Relaxed structures: LiCaCoH6

In LiCaCoH6, every Li atom was replaced by Na, K or Ag. Each began in the structure of LiCaCoH6, and the atoms and the lattice relaxed within its symmetry.

LiCaCoH6 (F-43m), relaxed in PBEsol (VASP):
{"group": "F-43m", "cell": {"a": 6.682}, "sites": [["Ca", "4b", 0, 0, 0.5], ["Co", "4c", 0.25, 0.25, 0.25], ["H", "24g", 0.0212, 0.25, 0.25], ["Li", "4a", 0, 0, 0]]}

LiCaCoH6 (F-43m), relaxed in LAK (VASP):
{"group": "F-43m", "cell": {"a": 6.812}, "sites": [["Ca", "4b", 0, 0, 0.5], ["Co", "4d", 0.25, 0.25, 0.75], ["H", "24g", 0.0229, 0.25, 0.75], ["Li", "4a", 0, 0, 0]]}

NaCaCoH6 (F-43m), relaxed in LDA (our DFT code):
{"group": "F-43m", "cell": {"a": 6.802}, "sites": [["Ca", "4b", 0, 0, 0.5], ["Co", "4c", 0.25, 0.25, 0.25], ["H", "24g", 0.026, 0.25, 0.25], ["Na", "4a", 0, 0, 0]]}

NaCaCoH6 (F-43m), relaxed in LAK (VASP):
{"group": "F-43m", "cell": {"a": 6.978}, "sites": [["Ca", "4b", 0, 0, 0.5], ["Co", "4d", 0.25, 0.25, 0.75], ["H", "24g", 0.0273, 0.25, 0.75], ["Na", "4a", 0, 0, 0]]}

KCaCoH6 (F-43m), relaxed in PBEsol (VASP):
{"group": "F-43m", "cell": {"a": 7.259}, "sites": [["Ca", "4b", 0, 0, 0.5], ["Co", "4d", 0.25, 0.25, 0.75], ["H", "24g", 0.0379, 0.25, 0.75], ["K", "4a", 0, 0, 0]]}

KCaCoH6 (F-43m), relaxed in LDA (our DFT code):
{"group": "F-43m", "cell": {"a": 7.152}, "sites": [["Ca", "4b", 0, 0, 0.5], ["Co", "4c", 0.25, 0.25, 0.25], ["H", "24g", 0.036, 0.25, 0.25], ["K", "4a", 0, 0, 0]]}

KCaCoH6 (F-43m), relaxed in LAK (VASP):
{"group": "F-43m", "cell": {"a": 7.345}, "sites": [["Ca", "4b", 0, 0, 0.5], ["Co", "4d", 0.25, 0.25, 0.75], ["H", "24g", 0.0366, 0.25, 0.75], ["K", "4a", 0, 0, 0]]}

AgCaCoH6 (F-43m), relaxed in PBEsol (VASP):
{"group": "F-43m", "cell": {"a": 6.684}, "sites": [["Ag", "4a", 0, 0, 0], ["Ca", "4b", 0, 0, 0.5], ["Co", "4d", 0.25, 0.25, 0.75], ["H", "24g", 0.0203, 0.25, 0.75]]}

AgCaCoH6 (F-43m), relaxed in LDA (our DFT code):
{"group": "F-43m", "cell": {"a": 6.599}, "sites": [["Ag", "4a", 0, 0, 0], ["Ca", "4b", 0, 0, 0.5], ["Co", "4c", 0.25, 0.25, 0.25], ["H", "24g", 0.0187, 0.25, 0.25]]}

AgCaCoH6 (F-43m), relaxed in LAK (VASP):
{"group": "F-43m", "cell": {"a": 6.913}, "sites": [["Ag", "4a", 0, 0, 0], ["Ca", "4b", 0, 0, 0.5], ["Co", "4c", 0.25, 0.25, 0.25], ["H", "24g", 0.0252, 0.25, 0.25]]}
